Relaxed structures: F-43m InP(110) on P-43n Ag3PO4(110)

2 cells of InP(110) on 1 of Ag3PO4(110), with [001] along [001]; the film is strained by +1.6% and +1.6% in the plane and −1.0% along its normal. The learned potential PET-MAD placed the film on the substrate, for up to three pairs of terminations. DFT then relaxed up to 6 Å on each side of the interface, with the rest of the substrate held and the rest of the film rigid, and the same atoms of each slab alone.

The interface (36 Ag, 22 In, 48 O and 34 P atoms), relaxed in r2SCAN+rVV10:
140
Lattice="5.9819 0 0 0 8.4597 0 0 0 60.48" pbc="T T F"
Ag 5.541 6.856 6.851
O 4.981 4.511 7.137
O 1.556 8.362 7.069
Ag 3.026 3.537 7.513
Ag 5.742 1.019 7.628
O 3.6 1.22 7.851
O 0.921 3.062 8.034
O 3.572 7.17 8.079
P 2.695 8.443 8.101
P 5.959 4.258 8.301
O 0.85 5.512 8.558
O 2.064 0.127 9.538
Ag 3.128 5.499 9.509
O 5.114 3.979 9.596
Ag 5.921 7.225 9.628
Ag 4.878 1.975 10.337
Ag 1.935 2.198 10.312
O 2.109 4.237 11.262
O 5.065 8.457 11.28
Ag 5.949 5.133 11.549
Ag 2.924 7.513 11.477
P 0 0 12.547
O 0.893 1.264 12.547
O 3.885 2.966 12.547
P 2.991 4.23 12.547
O 3.885 5.494 12.547
O 0.893 7.196 12.547
Ag 2.991 1.058 13.604
Ag 0 3.172 13.604
O 5.088 0 13.81
O 2.097 4.23 13.81
Ag 1.496 6.345 14.662
Ag 4.486 6.345 14.662
O 2.097 0 15.513
O 5.088 4.23 15.513
Ag 0 1.058 15.719
Ag 2.991 3.172 15.719
P 2.991 0 16.776
O 3.885 1.264 16.776
O 0.893 2.966 16.776
P 0 4.23 16.776
O 0.893 5.494 16.776
O 3.885 7.196 16.776
Ag 2.991 5.287 17.834
Ag 0 7.402 17.834
O 2.097 0 18.04
O 5.088 4.23 18.04
Ag 1.496 2.115 18.892
Ag 4.486 2.115 18.892
O 5.088 0 19.743
O 2.097 4.23 19.743
Ag 0 5.287 19.949
Ag 2.991 7.402 19.949
P 0 0 21.006
O 0.893 1.264 21.006
O 3.885 2.966 21.006
P 2.991 4.23 21.006
O 3.885 5.494 21.006
O 0.893 7.196 21.006
Ag 2.991 1.058 22.064
Ag 0 3.172 22.064
O 5.088 0 22.27
O 2.097 4.23 22.27
Ag 1.496 6.345 23.121
Ag 4.486 6.345 23.121
O 2.097 0 23.973
O 5.088 4.23 23.973
Ag 0 1.058 24.179
Ag 2.991 3.172 24.179
P 2.991 0 25.236
O 3.885 1.264 25.236
O 0.893 2.966 25.236
P 0 4.23 25.236
O 0.893 5.494 25.236
O 3.885 7.196 25.236
Ag 5.953 7.487 26.314
Ag 2.915 5.162 26.359
O 2.065 0.051 26.479
O 5.085 4.23 26.492
Ag 4.106 2.136 27.373
Ag 1.167 2.202 27.373
O 4.724 8.354 28.13
Ag 0.175 5.291 28.255
Ag 2.485 7.233 28.354
O 3.769 5.419 28.674
O 1.859 3.874 29.187
O 0.568 1.158 29.318
P 5.571 8.404 29.413
O 4.244 3.052 29.453
P 3.319 4.267 29.582
O 0.447 7.138 29.587
Ag 2.667 1.087 29.997
O 4.576 0.131 30.609
Ag 0.616 3.089 30.825
O 3.317 4.749 31.072
Ag 1.506 5.929 31.492
In 4.647 0.265 32.847
P 5.797 2.481 32.906
In 4.327 4.516 33.015
P 5.813 6.542 32.988
P 2.829 0.278 34.764
In 1.347 2.388 34.927
P 2.744 4.522 34.979
In 1.324 6.651 35.005
In 4.28 0.289 36.924
P 5.797 2.371 36.981
In 4.347 4.497 36.983
P 5.765 6.646 37.029
P 2.805 0.279 39.036
In 1.334 2.394 39.037
P 2.805 4.509 39.036
In 1.334 6.624 39.037
In 4.325 0.279 41.096
P 5.796 2.394 41.095
In 4.325 4.509 41.096
P 5.796 6.624 41.095
P 2.805 0.279 43.155
In 1.334 2.394 43.156
P 2.805 4.509 43.155
In 1.334 6.624 43.156
In 4.325 0.279 45.215
P 5.796 2.394 45.214
In 4.325 4.509 45.215
P 5.796 6.624 45.214
P 2.805 0.279 47.274
In 1.334 2.394 47.275
P 2.805 4.509 47.274
In 1.334 6.624 47.275
In 4.344 0.284 49.298
In 4.344 4.513 49.298
P 5.824 2.398 49.355
P 5.824 6.628 49.355
P 2.807 0.283 51.377
P 2.807 4.513 51.377
In 1.35 2.399 51.462
In 1.35 6.629 51.462
In 4.74 0.286 52.997
In 4.74 4.516 52.997
P 5.957 2.399 53.64
P 5.957 6.628 53.64

The strained slab of F-43m InP(110) alone (22 In and 22 P atoms), relaxed in r2SCAN+rVV10:
44
Lattice="5.9819 0 0 0 8.4597 0 0 0 34.56" pbc="T T F"
P 0.02 2.385 6.78
P 0.02 6.614 6.78
In 4.785 0.27 7.434
In 4.785 4.5 7.434
In 1.379 2.383 8.957
In 1.379 6.613 8.957
P 2.844 0.268 9.054
P 2.844 4.498 9.054
In 4.383 0.265 11.127
P 5.863 2.38 11.078
In 4.383 4.495 11.127
P 5.863 6.609 11.078
P 2.844 0.261 13.159
In 1.373 2.375 13.16
P 2.844 4.49 13.159
In 1.373 6.605 13.16
In 4.364 0.26 15.219
P 5.835 2.376 15.218
In 4.364 4.49 15.219
P 5.835 6.605 15.218
P 2.844 0.261 17.278
In 1.373 2.375 17.279
P 2.844 4.49 17.278
In 1.373 6.605 17.279
In 4.364 0.26 19.338
P 5.835 2.376 19.337
In 4.364 4.49 19.338
P 5.835 6.605 19.337
P 2.844 0.261 21.397
In 1.373 2.375 21.397
P 2.844 4.49 21.397
In 1.373 6.605 21.397
In 4.383 0.265 23.421
In 4.383 4.495 23.421
P 5.863 2.379 23.478
P 5.863 6.609 23.478
P 2.846 0.265 25.5
P 2.846 4.495 25.5
In 1.389 2.38 25.585
In 1.389 6.61 25.585
In 4.779 0.267 27.12
In 4.779 4.497 27.12
P 0.014 2.38 27.763
P 0.014 6.61 27.763
